Relaxed structures: P42/mnm NiF2(100) on Pbcn AlTaO4(010)

3 cells of NiF2(100) on 2 of AlTaO4(010), with [010] along [001]; the film is strained by +2.8% and −2.7% in the plane and −0.4% along its normal. The learned potential PET-MAD placed the film on the substrate, for up to three pairs of terminations. DFT then relaxed up to 6 Å on each side of the interface, with the rest of the substrate held and the rest of the film rigid, and the same atoms of each slab alone.

The interface (16 Al, 48 F, 24 Ni, 64 O and 16 Ta atoms), relaxed in r2SCAN+rVV10:
168
Lattice="0 4.7488 0 -8.925 0 0 0 0 53.76" pbc="T T F"
O -5.641 2.503 6.555
O -1.179 2.503 6.555
O -7.745 4.622 6.554
O -3.282 4.622 6.554
Al -4.462 1.188 6.916
Al 0 1.188 6.916
Ta -6.694 3.562 7.736
Ta -2.231 3.562 7.736
O -5.427 0.291 8.096
O -0.965 0.291 8.096
O -7.96 2.085 8.095
O -3.498 2.085 8.095
O -5.701 2.721 9.474
O -1.238 2.721 9.474
O -7.687 4.404 9.474
O -3.224 4.404 9.474
Ta -4.463 1.187 9.776
Ta -0.001 1.187 9.776
Al -6.694 3.561 10.842
Al -2.232 3.561 10.842
O -5.65 0.355 10.982
O -1.188 0.355 10.982
O -7.735 2.018 10.981
O -3.273 2.018 10.981
Al -6.694 1.187 12.347
Al -2.231 1.187 12.347
O -5.655 2.737 12.26
O -1.193 2.737 12.26
O -7.732 4.386 12.26
O -3.27 4.386 12.26
Ta -4.463 3.562 13.511
Ta 0 3.562 13.511
O -5.683 0.387 13.725
O -1.221 0.387 13.725
O -7.704 1.987 13.725
O -3.242 1.987 13.725
O -5.473 2.762 15.138
O -1.01 2.762 15.138
O -7.915 4.362 15.138
O -3.452 4.362 15.138
Ta -6.694 1.187 15.352
Ta -2.231 1.187 15.352
Al -4.463 3.562 16.516
Al 0 3.562 16.516
O -5.501 0.363 16.604
O -1.039 0.363 16.604
O -7.886 2.011 16.604
O -3.424 2.011 16.604
O -5.501 2.737 17.889
O -1.039 2.737 17.889
O -7.886 4.386 17.889
O -3.424 4.386 17.889
Al -4.463 1.187 17.977
Al 0 1.187 17.977
Ta -6.694 3.562 19.14
Ta -2.231 3.562 19.14
O -5.473 0.387 19.354
O -1.01 0.387 19.354
O -7.915 1.987 19.354
O -3.452 1.987 19.354
O -5.683 2.762 20.768
O -1.221 2.762 20.768
O -7.704 4.362 20.768
O -3.242 4.362 20.768
Ta -4.463 1.187 20.982
Ta 0 1.187 20.982
Al -6.694 3.562 22.146
Al -2.231 3.562 22.146
O -5.655 0.363 22.233
O -1.193 0.363 22.233
O -7.732 2.011 22.233
O -3.27 2.011 22.233
O -5.666 2.731 23.512
O -1.178 2.743 23.532
O -7.736 4.385 23.531
O -3.273 4.388 23.509
Al -6.702 1.188 23.644
Al -2.226 1.188 23.62
Ta -4.478 3.573 24.732
Ta -8.92 3.568 24.773
O -5.696 0.373 25.005
O -1.205 0.38 24.983
O -7.693 2.01 25.025
O -3.25 2 24.971
O -3.459 4.392 26.344
O -0.987 2.728 26.434
O -5.462 2.767 26.429
O -7.969 4.411 26.505
Ta -2.258 1.206 26.64
Ta -6.688 1.206 26.724
Al -4.39 3.592 27.636
Al -0.035 3.519 27.729
O -3.357 2.102 27.792
O -5.503 0.317 27.939
O -7.794 2.096 27.914
O -1.276 0.245 27.995
F -3.652 3.951 29.274
F -0.286 3.522 29.529
F -6.563 3.762 29.707
Ni -1.953 0.082 29.919
Ni -5.104 0.244 30.077
Ni -7.949 0.15 30.314
F -3.468 1.267 30.742
F -0.576 1.184 30.876
F -6.517 1.326 30.947
F -2.037 3.6 31.532
F -4.967 3.687 31.671
F -8.009 3.656 31.8
Ni -0.575 2.548 32.427
Ni -3.511 2.558 32.358
Ni -6.467 2.607 32.46
F -2.048 1.538 33.257
F -7.987 1.556 33.287
F -4.984 1.56 33.275
F -6.486 3.942 33.896
F -3.51 3.92 33.857
F -0.564 3.924 33.873
Ni -7.982 0.173 34.738
Ni -5.007 0.173 34.738
Ni -2.032 0.173 34.738
F -6.495 1.103 35.661
F -3.52 1.103 35.661
F -0.545 1.103 35.661
F -7.983 3.478 36.115
F -5.008 3.478 36.115
F -2.033 3.478 36.115
Ni -6.495 2.548 37.038
Ni -3.52 2.548 37.038
Ni -0.545 2.548 37.038
F -7.983 1.62 37.962
F -5.008 1.62 37.962
F -2.033 1.62 37.962
F -6.495 3.992 38.415
F -3.52 3.992 38.415
F -0.545 3.992 38.415
Ni -7.982 0.173 39.338
Ni -5.007 0.173 39.338
Ni -2.032 0.173 39.338
F -6.495 1.103 40.261
F -3.52 1.103 40.261
F -0.545 1.103 40.261
F -7.983 3.478 40.715
F -5.008 3.478 40.715
F -2.033 3.478 40.715
Ni -6.495 2.548 41.638
Ni -3.52 2.548 41.638
Ni -0.545 2.548 41.638
F -7.982 1.623 42.554
F -5.007 1.623 42.554
F -2.032 1.623 42.554
F -6.498 3.989 43.007
F -3.523 3.989 43.007
F -0.548 3.989 43.007
Ni -7.986 0.174 43.913
Ni -5.011 0.174 43.913
Ni -2.036 0.174 43.913
F -6.498 1.119 44.818
F -3.523 1.119 44.818
F -0.548 1.119 44.818
F -7.983 3.564 45.349
F -5.008 3.564 45.349
F -2.033 3.564 45.349
Ni -6.496 2.49 46.211
Ni -3.521 2.49 46.211
Ni -0.546 2.49 46.211
F -7.983 1.927 47.227
F -5.008 1.927 47.227
F -2.033 1.927 47.227

The strained slab of P42/mnm NiF2(100) alone (48 F and 24 Ni atoms), relaxed in r2SCAN+rVV10:
72
Lattice="0 4.7488 0 -8.925 0 0 0 0 32" pbc="T T F"
F -6.496 4.231 6.951
F -3.521 4.229 6.952
F -0.546 4.23 6.952
Ni -7.983 0.155 7.943
Ni -5.008 0.154 7.943
Ni -2.034 0.153 7.944
F -6.496 1.172 8.827
F -3.521 1.169 8.83
F -0.547 1.17 8.828
F -7.983 3.505 9.333
F -5.007 3.503 9.333
F -2.033 3.502 9.334
Ni -6.495 2.552 10.248
Ni -3.521 2.55 10.249
Ni -0.545 2.551 10.248
F -7.982 1.605 11.171
F -5.009 1.606 11.171
F -2.032 1.605 11.17
F -6.495 3.982 11.625
F -3.52 3.979 11.628
F -0.545 3.979 11.627
Ni -7.982 0.169 12.549
Ni -5.007 0.169 12.549
Ni -2.032 0.169 12.549
F -6.495 1.098 13.472
F -3.52 1.098 13.472
F -0.545 1.098 13.472
F -7.982 3.473 13.926
F -5.008 3.473 13.926
F -2.033 3.473 13.926
Ni -6.495 2.543 14.849
Ni -3.52 2.543 14.849
Ni -0.545 2.543 14.849
F -7.982 1.615 15.774
F -5.008 1.615 15.774
F -2.033 1.615 15.774
F -6.495 3.988 16.226
F -3.52 3.988 16.226
F -0.545 3.988 16.226
Ni -7.982 0.169 17.149
Ni -5.007 0.169 17.149
Ni -2.032 0.169 17.149
F -6.495 1.098 18.072
F -3.52 1.098 18.072
F -0.545 1.098 18.072
F -7.982 3.473 18.526
F -5.008 3.473 18.526
F -2.033 3.473 18.526
Ni -6.495 2.543 19.449
Ni -3.52 2.543 19.449
Ni -0.545 2.543 19.449
F -7.982 1.619 20.365
F -5.007 1.619 20.365
F -2.032 1.619 20.365
F -6.498 3.984 20.818
F -3.523 3.984 20.818
F -0.548 3.984 20.818
Ni -7.986 0.169 21.724
Ni -5.011 0.169 21.724
Ni -2.035 0.169 21.724
F -6.498 1.115 22.63
F -3.523 1.115 22.63
F -0.548 1.115 22.63
F -7.983 3.56 23.16
F -5.008 3.56 23.16
F -2.033 3.56 23.16
Ni -6.496 2.485 24.022
Ni -3.521 2.485 24.022
Ni -0.546 2.485 24.022
F -7.983 1.922 25.039
F -5.008 1.922 25.039
F -2.033 1.922 25.039
